Relaxed structures: P63/mmc Ho(10-11) on P21/m Nb2Se3(10-1)

3 cells of Ho(10-11) on 2 of Nb2Se3(10-1), with [2-1-1-3] along [010]; the film is strained by +4.9% and −4.4% in the plane and −0.2% along its normal. The learned potential PET-MAD placed the film on the substrate, for up to three pairs of terminations. DFT then relaxed up to 6 Å on each side of the interface, with the rest of the substrate held and the rest of the film rigid, and the same atoms of each slab alone.

The interface (Ho30Nb16Se24), relaxed in r2SCAN+rVV10:
70
Lattice="-6.9056 0 0 -3.4528 -9.9641 0 0 0 36" pbc="T T F"
Se -7.769 -3.519 6.576
Se -4.316 -3.519 6.576
Se -6.037 -0.24 6.713
Se -2.584 -0.24 6.713
Se -6.037 -6.506 7.075
Se -2.584 -6.506 7.075
Nb -7.763 -8.343 7.543
Nb -4.31 -8.343 7.543
Nb -4.314 -1.645 8.287
Nb -0.861 -1.645 8.287
Nb -6.044 -4.06 8.418
Nb -2.591 -4.06 8.418
Nb -6.04 -7.306 9.588
Nb -2.587 -7.306 9.588
Se -7.766 -9.197 9.88
Se -4.313 -9.197 9.88
Se -6.04 -2.169 10.087
Se -2.587 -2.169 10.087
Se -7.764 -5.3 10.234
Se -4.311 -5.3 10.234
Se -6.032 -7.452 12.616
Se -2.581 -7.439 12.551
Se -4.304 -0.609 12.629
Se -0.857 -0.605 12.636
Se -6.035 -3.547 12.908
Se -2.585 -3.543 12.899
Nb -7.763 -5.431 13.214
Nb -4.313 -5.435 13.229
Nb -7.886 -8.7 14.322
Nb -4.171 -8.697 14.329
Nb -6.028 -1.173 14.39
Nb -2.581 -1.191 14.399
Nb -6.058 -4.431 15.289
Nb -2.589 -4.383 15.288
Se -7.794 -6.279 15.748
Se -4.296 -6.25 15.8
Se -6.017 -9.277 16.147
Se -7.755 -2.492 16.055
Se -4.335 -2.511 16.061
Se -9.462 -9.383 16.263
Ho -4.241 -8.165 18.138
Ho -7.711 -8.137 18.098
Ho -7.872 -4.694 18.099
Ho -2.592 -1.516 18.057
Ho -4.418 -4.685 18.255
Ho -6.027 -1.589 18.252
Ho -5.964 -6.808 20.75
Ho -1.17 -0.213 20.815
Ho -2.54 -6.248 20.905
Ho -7.073 -3.567 20.918
Ho -8.112 -9.493 21.078
Ho -3.705 -2.76 21.083
Ho -3.809 -8.159 23.406
Ho -4.96 -4.838 23.406
Ho -6.111 -1.517 23.406
Ho -7.311 -7.29 23.828
Ho -1.557 -3.969 23.828
Ho -2.708 -0.647 23.828
Ho -8.63 -9.404 26.224
Ho -2.875 -6.083 26.224
Ho -4.026 -2.761 26.224
Ho -5.236 -8.555 26.661
Ho -6.387 -5.234 26.661
Ho -7.538 -1.913 26.661
Ho -7.766 -7.298 28.887
Ho -2.012 -3.976 28.887
Ho -3.162 -0.655 28.887
Ho -10.098 -9.878 29.284
Ho -4.343 -6.557 29.284
Ho -5.494 -3.235 29.284

The strained slab of P63/mmc Ho(10-11) alone (Ho30), relaxed in r2SCAN+rVV10:
30
Lattice="-6.9056 0 0 -3.4528 -9.9641 0 0 0 25.6" pbc="T T F"
Ho -6.854 -8.904 7.34
Ho -8.004 -5.582 7.338
Ho -2.249 -2.26 7.338
Ho -3.347 -8.157 7.658
Ho -4.497 -4.834 7.658
Ho -5.648 -1.514 7.659
Ho -5.849 -6.899 9.87
Ho -7 -3.578 9.87
Ho -1.246 -0.256 9.87
Ho -8.253 -9.377 10.295
Ho -2.497 -6.056 10.294
Ho -3.648 -2.734 10.294
Ho -3.814 -8.168 12.591
Ho -4.965 -4.847 12.591
Ho -6.115 -1.526 12.591
Ho -7.316 -7.299 13.013
Ho -1.561 -3.977 13.013
Ho -2.712 -0.656 13.013
Ho -8.634 -9.413 15.409
Ho -2.88 -6.092 15.409
Ho -4.03 -2.77 15.409
Ho -5.24 -8.564 15.846
Ho -6.391 -5.243 15.846
Ho -7.542 -1.921 15.846
Ho -7.771 -7.306 18.072
Ho -2.016 -3.985 18.072
Ho -3.167 -0.664 18.072
Ho -10.102 -9.887 18.469
Ho -4.348 -6.566 18.469
Ho -5.498 -3.244 18.469
